Relaxed structures from a DFT study of Ni(Me-amd) adsorbed on Al/Ni-terminated NiAl(110) precovered with 5.3 Al(CH3) per nm²

They can include metastable forms and reference structures, such as a clean host or a free molecule. Learned potentials proposed many of the starting structures, and made any amorphous part.

A slab (Al37C9H24N2Ni33), relaxed in rev-vdW-DF2 with the first 32 atoms held:
105
Lattice="9.9787 0 0 -3.3262 9.408 0 0 0 25" pbc="T T F"
Ni 0 0 6
Al 2.495 0 6
Ni 4.989 0 6
Al 7.484 0 6
Al -0.832 2.352 6
Ni 1.663 2.352 6
Al 4.158 2.352 6
Ni 6.652 2.352 6
Ni -1.663 4.704 6
Al 0.832 4.704 6
Ni 3.326 4.704 6
Al 5.821 4.704 6
Al -2.495 7.056 6
Ni 0 7.056 6
Al 2.495 7.056 6
Ni 4.989 7.056 6
Al 0.832 1.176 8.037
Ni 3.326 1.176 8.037
Al 5.821 1.176 8.037
Ni 8.316 1.176 8.037
Ni 0 3.528 8.037
Al 2.495 3.528 8.037
Ni 4.989 3.528 8.037
Al 7.484 3.528 8.037
Al -0.832 5.88 8.037
Ni 1.663 5.88 8.037
Al 4.158 5.88 8.037
Ni 6.653 5.88 8.037
Ni -1.663 8.232 8.037
Al 0.832 8.232 8.037
Ni 3.326 8.232 8.037
Al 5.821 8.232 8.037
Ni 6.671 2.349 10.015
Al -0.805 2.356 10.048
Al 5.814 4.663 10.04
Al -2.488 7.039 9.961
Ni 4.991 7.048 10.023
Ni -3.316 9.394 10.021
Al 4.159 9.387 10.022
Al 2.539 0.029 10.137
Ni 1.663 2.373 10.051
Ni -1.623 4.705 10.052
Al 0.831 4.727 10.114
Ni 3.312 4.685 10.061
Al 2.476 7.041 10.07
Ni 0.018 7.078 10.128
Al 4.166 2.344 10.152
Ni 1.651 9.398 10.159
Ni 6.7 5.898 11.909
Ni -1.767 8.085 11.899
Al 0.873 1.033 12.037
Ni 8.366 1.105 11.968
Al 4.202 5.857 12.004
Ni 3.319 8.226 12.007
Al 5.964 1.223 12.082
Al 7.53 3.524 12.057
Al 2.473 3.564 12.058
Ni -0.016 3.447 12.172
Al -0.848 5.849 12.198
Ni 1.625 6.022 12.248
Al 5.778 8.181 12.189
Ni 5.111 3.562 12.265
Al 0.744 8.307 12.333
Ni 3.549 1.349 12.436
Ni 1.54 2.223 13.905
Al 6.024 5.057 13.944
N 3.791 0.024 14.014
Al 9.041 2.17 13.994
Al 2.928 6.912 14.004
Al 0.97 4.601 14.108
Al 3.861 3.082 14.245
H 5.902 0.163 14.324
C 4.969 0.202 14.911
C -0.619 9.196 14.892
N 1.771 0.677 15.058
H 0.181 7.243 15.266
H 4.936 1.163 15.444
H 7.003 2.587 15.499
H -1.56 7.392 15.567
C 7.99 2.135 15.684
C -0.594 7.907 15.666
H 1.692 8.823 15.676
H 6.614 9.171 15.686
C 6.549 5.468 15.806
H 7.615 5.226 15.933
C 3.435 7.106 15.916
H 7.817 1.095 16.01
H 6.418 6.546 15.994
H 4.073 7.999 16.029
C 0.772 0.393 16.095
C 0.655 4.742 16.085
C 3.948 3.154 16.243
H -0.4 4.973 16.303
H 4.017 6.238 16.255
H 0.337 1.338 16.433
H 8.459 2.682 16.516
H 0.886 3.777 16.564
H 3.585 4.131 16.597
H 5.987 4.92 16.573
H 1.276 5.506 16.574
H 2.582 7.213 16.603
H 3.273 2.387 16.657
H 4.953 2.995 16.663
H -0.409 8.054 16.743
H -2.122 9.288 16.966

A slab (Al37C9H24N2Ni33), relaxed in rev-vdW-DF2 with the first 32 atoms held:
105
Lattice="9.9787 0 0 -3.3262 9.408 0 0 0 25" pbc="T T F"
Ni 0 0 6
Al 2.495 0 6
Ni 4.989 0 6
Al 7.484 0 6
Al -0.832 2.352 6
Ni 1.663 2.352 6
Al 4.158 2.352 6
Ni 6.652 2.352 6
Ni -1.663 4.704 6
Al 0.832 4.704 6
Ni 3.326 4.704 6
Al 5.821 4.704 6
Al -2.495 7.056 6
Ni 0 7.056 6
Al 2.495 7.056 6
Ni 4.989 7.056 6
Al 0.832 1.176 8.037
Ni 3.326 1.176 8.037
Al 5.821 1.176 8.037
Ni 8.316 1.176 8.037
Ni 0 3.528 8.037
Al 2.495 3.528 8.037
Ni 4.989 3.528 8.037
Al 7.484 3.528 8.037
Al -0.832 5.88 8.037
Ni 1.663 5.88 8.037
Al 4.158 5.88 8.037
Ni 6.653 5.88 8.037
Ni -1.663 8.232 8.037
Al 0.832 8.232 8.037
Ni 3.326 8.232 8.037
Al 5.821 8.232 8.037
Al 7.497 0.024 9.998
Ni 1.686 2.327 10.044
Al 4.191 2.364 10.045
Al 0.799 4.648 10.03
Al -0.812 9.382 10.046
Ni 5.008 0.012 10.08
Al -0.827 2.367 10.068
Ni 6.652 2.369 10.052
Ni 3.321 4.702 10.072
Al 5.798 4.714 10.105
Ni 8.267 4.694 10.063
Ni 0.011 7.038 10.063
Al -2.492 7.068 10.089
Al 2.507 7.06 10.066
Ni 5.006 7.053 10.107
Ni -3.31 9.404 10.053
Ni 3.398 8.421 11.947
Ni 3.443 1.147 11.968
Al 0.834 1.184 12.037
Ni 8.212 1.19 12.005
Ni 1.626 5.73 11.959
Al -0.857 5.847 12.034
Al 2.551 3.433 12.143
Ni 4.994 3.45 12.11
Al 7.438 3.534 12.129
Al 0.898 8.138 12.132
Ni 0.017 3.492 12.244
Al 4.037 5.953 12.16
Ni 6.573 5.97 12.179
Ni -1.593 8.313 12.171
Al 5.814 8.323 12.184
Al 5.785 1.068 12.903
Ni 2.411 7.158 13.743
Al 2.617 0.26 13.949
Al 9.049 2.144 13.963
Al 5.699 4.793 13.99
Al 0.893 4.939 14.009
Al -2.274 7.02 14.01
H 4.494 2.684 14.759
N 5.494 0.862 14.869
N 2.727 8.05 15.359
C 5.09 2.114 15.49
C 2.535 9.304 15.742
H 5.965 2.712 15.772
C 2.276 0.671 15.851
C 8.844 1.767 15.889
H 3.272 6.111 15.906
C -1.792 6.921 15.936
H 8.53 0.718 16.005
H 2.263 1.76 16.01
C 0.904 4.693 15.977
C 5.648 5.003 15.969
H 1.296 0.275 16.148
H -0.8 7.369 16.091
H 5.669 6.066 16.235
H 8.072 2.407 16.346
H 0.025 4.12 16.305
H 1.803 4.134 16.288
H -1.744 5.878 16.276
H 4.465 1.977 16.381
H 6.53 4.543 16.441
H 4.752 4.552 16.422
C 3.186 7.1 16.37
H 3.028 0.23 16.523
H -0.205 1.913 16.453
H 0.895 5.651 16.513
H -2.505 7.453 16.585
H 4.178 7.367 16.77
C 6.021 0.227 17.215
H 2.483 7.011 17.216
H 6.185 1.291 17.396
H 3.547 9.095 17.644
H 1.799 9.325 17.779

A slab (Al37C9H24N2Ni33), relaxed in rev-vdW-DF2 with the first 32 atoms held:
105
Lattice="9.9787 0 0 -3.3262 9.408 0 0 0 25" pbc="T T F"
Ni 0 0 6
Al 2.495 0 6
Ni 4.989 0 6
Al 7.484 0 6
Al -0.832 2.352 6
Ni 1.663 2.352 6
Al 4.158 2.352 6
Ni 6.652 2.352 6
Ni -1.663 4.704 6
Al 0.832 4.704 6
Ni 3.326 4.704 6
Al 5.821 4.704 6
Al -2.495 7.056 6
Ni 0 7.056 6
Al 2.495 7.056 6
Ni 4.989 7.056 6
Al 0.832 1.176 8.037
Ni 3.326 1.176 8.037
Al 5.821 1.176 8.037
Ni 8.316 1.176 8.037
Ni 0 3.528 8.037
Al 2.495 3.528 8.037
Ni 4.989 3.528 8.037
Al 7.484 3.528 8.037
Al -0.832 5.88 8.037
Ni 1.663 5.88 8.037
Al 4.158 5.88 8.037
Ni 6.653 5.88 8.037
Ni -1.663 8.232 8.037
Al 0.832 8.232 8.037
Ni 3.326 8.232 8.037
Al 5.821 8.232 8.037
Ni 0.037 0.023 10.027
Al 7.486 0.02 10.025
Al 9.135 2.362 10.025
Al 0.839 4.71 10.043
Al 2.492 7.036 10.047
Ni 4.999 7.032 10.026
Ni 1.654 9.403 10.039
Al 2.52 -0.001 10.124
Ni 1.659 2.332 10.057
Al 4.144 2.323 10.115
Ni 6.624 2.382 10.079
Ni 3.344 4.671 10.061
Al 5.814 4.708 10.101
Ni 8.306 4.725 10.082
Al -2.49 7.065 10.081
Ni -0.017 7.056 10.073
Ni 3.319 8.251 11.926
Ni 8.343 1.233 12.023
Ni -0.015 3.521 11.986
Ni 1.694 5.84 12.01
Al 5.744 8.318 11.993
Al 0.864 1.124 12.109
Al 5.865 1.149 12.126
Al 2.418 3.461 12.117
Al 7.461 3.552 12.101
Al 4.168 5.965 12.131
Al 0.901 8.182 12.114
Ni 4.952 3.483 12.156
Al -0.779 5.841 12.196
Ni 6.677 5.931 12.167
Ni -1.652 8.177 12.183
Ni 3.401 1.178 12.346
Al -0.76 2.431 13.922
Ni 3.47 4.534 13.882
Al 7.111 7.299 14.036
Al 5.87 4.678 14.087
Al -0.723 9.24 14.086
Al 4.223 2.27 14.53
H 6.656 1.173 14.568
H 1.813 6.579 14.775
C 5.787 1.193 15.248
H 5.517 0.133 15.393
N 2.58 4.782 15.504
C 1.755 5.972 15.689
H 5.188 7.521 15.705
C 6.245 7.834 15.742
H 0.691 5.716 15.849
H 6.266 8.93 15.84
C -0.507 2.392 15.874
C 6.517 4.585 15.98
H -0.863 7.517 16.024
C -0.584 8.58 15.964
H 0.504 2.011 16.096
H 7.475 5.105 16.14
H 6.157 1.577 16.212
N 3.373 2.741 16.261
H -0.591 3.404 16.3
H 6.651 3.541 16.293
H 0.454 8.659 16.318
H 8.735 1.746 16.373
C 2.684 3.881 16.476
H 2.101 6.594 16.533
H 5.765 5.046 16.641
H 6.705 7.399 16.64
H -1.232 9.128 16.663
H 4.294 1.091 17.177
C 3.679 1.948 17.456
C 2.067 4.128 17.83
H 1.371 4.971 17.817
H 2.773 1.557 17.947
H 4.246 2.535 18.2
H 1.526 3.241 18.184
H 2.854 4.347 18.57

A slab (Al37C9H24N2Ni33), relaxed in rev-vdW-DF2 with the first 32 atoms held:
105
Lattice="9.9787 0 0 -3.3262 9.408 0 0 0 25" pbc="T T F"
Ni 0 0 6
Al 2.495 0 6
Ni 4.989 0 6
Al 7.484 0 6
Al -0.832 2.352 6
Ni 1.663 2.352 6
Al 4.158 2.352 6
Ni 6.652 2.352 6
Ni -1.663 4.704 6
Al 0.832 4.704 6
Ni 3.326 4.704 6
Al 5.821 4.704 6
Al -2.495 7.056 6
Ni 0 7.056 6
Al 2.495 7.056 6
Ni 4.989 7.056 6
Al 0.832 1.176 8.037
Ni 3.326 1.176 8.037
Al 5.821 1.176 8.037
Ni 8.316 1.176 8.037
Ni 0 3.528 8.037
Al 2.495 3.528 8.037
Ni 4.989 3.528 8.037
Al 7.484 3.528 8.037
Al -0.832 5.88 8.037
Ni 1.663 5.88 8.037
Al 4.158 5.88 8.037
Ni 6.653 5.88 8.037
Ni -1.663 8.232 8.037
Al 0.832 8.232 8.037
Ni 3.326 8.232 8.037
Al 5.821 8.232 8.037
Ni 1.655 2.342 10.046
Al 4.161 2.372 10.046
Ni 6.651 2.361 10.049
Al 5.822 4.696 10.039
Ni 8.308 4.711 10.043
Ni 0.021 7.037 10.05
Ni 4.98 0.006 10.066
Al 7.469 0.02 10.07
Ni 9.969 0.014 10.05
Al 9.124 2.369 10.051
Al 0.82 4.684 10.092
Ni 3.309 4.734 10.08
Al -2.478 7.078 10.063
Al 2.499 7.067 10.084
Ni 4.978 7.064 10.06
Al -0.863 9.38 10.062
Ni 3.271 1.192 11.973
Ni 5.084 3.541 12.01
Ni 6.717 5.79 11.973
Al 5.84 8.226 12.031
Al 0.723 1.243 12.128
Ni 8.212 1.318 12.069
Ni -0.202 3.518 12.102
Al 2.556 3.482 12.095
Al -0.825 5.888 12.089
Al 4.189 5.898 12.143
Al 0.793 8.241 12.053
Al 5.737 1.219 12.161
Ni 1.698 5.82 12.154
Ni 3.35 8.306 12.152
Ni -1.731 8.257 12.283
Al 7.445 3.487 13.174
Al 0.825 4.556 13.949
Ni 5.555 5.022 13.916
Al 7.712 0.004 13.966
Al 2.591 0.192 13.974
Al 2.363 7.168 13.988
Al 7.322 6.794 14.055
H -0.574 2.32 14.941
N 7.505 3.18 15.148
C 8.706 2.595 15.744
N 5.617 4.426 15.685
C 4.889 8.872 15.814
C 2.635 0.741 15.87
H 3.199 1.686 15.944
C 1.296 4.374 15.861
C 1.916 7.575 15.886
H 4.839 7.774 15.859
C 6.581 3.59 16.049
H 2.28 4.831 16
C -2.093 6.75 15.964
H 1.939 8.666 16.036
H 5.925 9.163 16.048
H 0.898 7.224 16.107
H 1.611 0.924 16.238
H 1.374 3.318 16.155
H -1.682 5.748 16.171
H 4.096 5.728 16.241
H -1.325 7.495 16.213
H 8.502 1.695 16.33
H -0.777 3.312 16.411
H 3.104 0.007 16.539
H 0.599 4.882 16.544
H 7.03 6.907 16.637
H 2.588 7.127 16.63
H 4.227 9.259 16.604
C 4.729 4.966 16.706
H 4.064 4.202 17.146
H 6.972 2.066 17.535
C 6.679 3.122 17.481
H 5.287 5.456 17.524
H 5.729 3.237 18.01
H 7.443 3.699 18.029

A slab (Al37C5H15Ni32), relaxed in rev-vdW-DF2 with the first 32 atoms held:
89
Lattice="9.9787 0 0 -3.3262 9.408 0 0 0 25" pbc="T T F"
Ni 0 0 6
Al 2.495 0 6
Ni 4.989 0 6
Al 7.484 0 6
Al -0.832 2.352 6
Ni 1.663 2.352 6
Al 4.158 2.352 6
Ni 6.652 2.352 6
Ni -1.663 4.704 6
Al 0.832 4.704 6
Ni 3.326 4.704 6
Al 5.821 4.704 6
Al -2.495 7.056 6
Ni 0 7.056 6
Al 2.495 7.056 6
Ni 4.989 7.056 6
Al 0.832 1.176 8.037
Ni 3.326 1.176 8.037
Al 5.821 1.176 8.037
Ni 8.316 1.176 8.037
Ni 0 3.528 8.037
Al 2.495 3.528 8.037
Ni 4.989 3.528 8.037
Al 7.484 3.528 8.037
Al -0.832 5.88 8.037
Ni 1.663 5.88 8.037
Al 4.158 5.88 8.037
Ni 6.653 5.88 8.037
Ni -1.663 8.232 8.037
Al 0.832 8.232 8.037
Ni 3.326 8.232 8.037
Al 5.821 8.232 8.037
Ni -0.001 0.01 10.045
Ni 4.995 0.004 10.048
Al 7.48 7.059 10.036
Al -0.83 9.405 10.044
Al 4.166 9.4 10.019
Ni 6.669 2.346 10.062
Al -0.801 2.372 10.072
Ni 1.681 2.365 10.066
Al 4.184 2.373 10.068
Ni -1.663 4.706 10.064
Al 0.82 4.705 10.125
Ni 3.309 4.703 10.066
Al 5.803 4.681 10.066
Ni 0.002 7.037 10.086
Al 2.47 7.039 10.073
Ni 4.979 7.041 10.051
Ni 8.36 1.111 11.985
Ni 3.361 1.184 12.002
Ni 6.637 5.904 11.998
Ni -1.692 8.219 11.964
Ni 3.354 8.248 11.982
Al 0.906 1.136 12.139
Al 5.896 1.133 12.143
Al 2.485 3.547 12.091
Al 7.486 3.52 12.07
Al 4.144 5.877 12.091
Al 0.775 8.3 12.133
Ni 5.012 3.494 12.248
Al -0.899 5.894 12.171
Al 5.822 8.209 12.196
Ni -0.029 3.465 12.261
Ni 1.616 5.987 12.256
Al 4.03 2.217 13.998
Al 8.962 2.164 13.987
Al 5.939 4.854 13.984
Al 2.636 7.267 13.983
Al 0.885 4.672 14.08
C 8.659 1.834 15.902
C 3.907 1.964 15.945
C 6.131 5.037 15.935
C 2.814 7.696 15.895
H 7.709 1.293 16.038
H 3.37 8.638 16.01
C 0.939 4.606 16.055
H 3.088 1.271 16.194
H 6.86 5.826 16.179
H 9.462 1.205 16.319
H 4.843 1.53 16.335
H 0.967 3.569 16.422
H 6.471 4.096 16.396
H 5.172 5.308 16.405
H 3.361 6.918 16.449
H 1.828 7.817 16.371
H 8.614 2.761 16.492
H 3.731 2.912 16.476
H 0.039 5.086 16.476
H 1.814 5.133 16.461
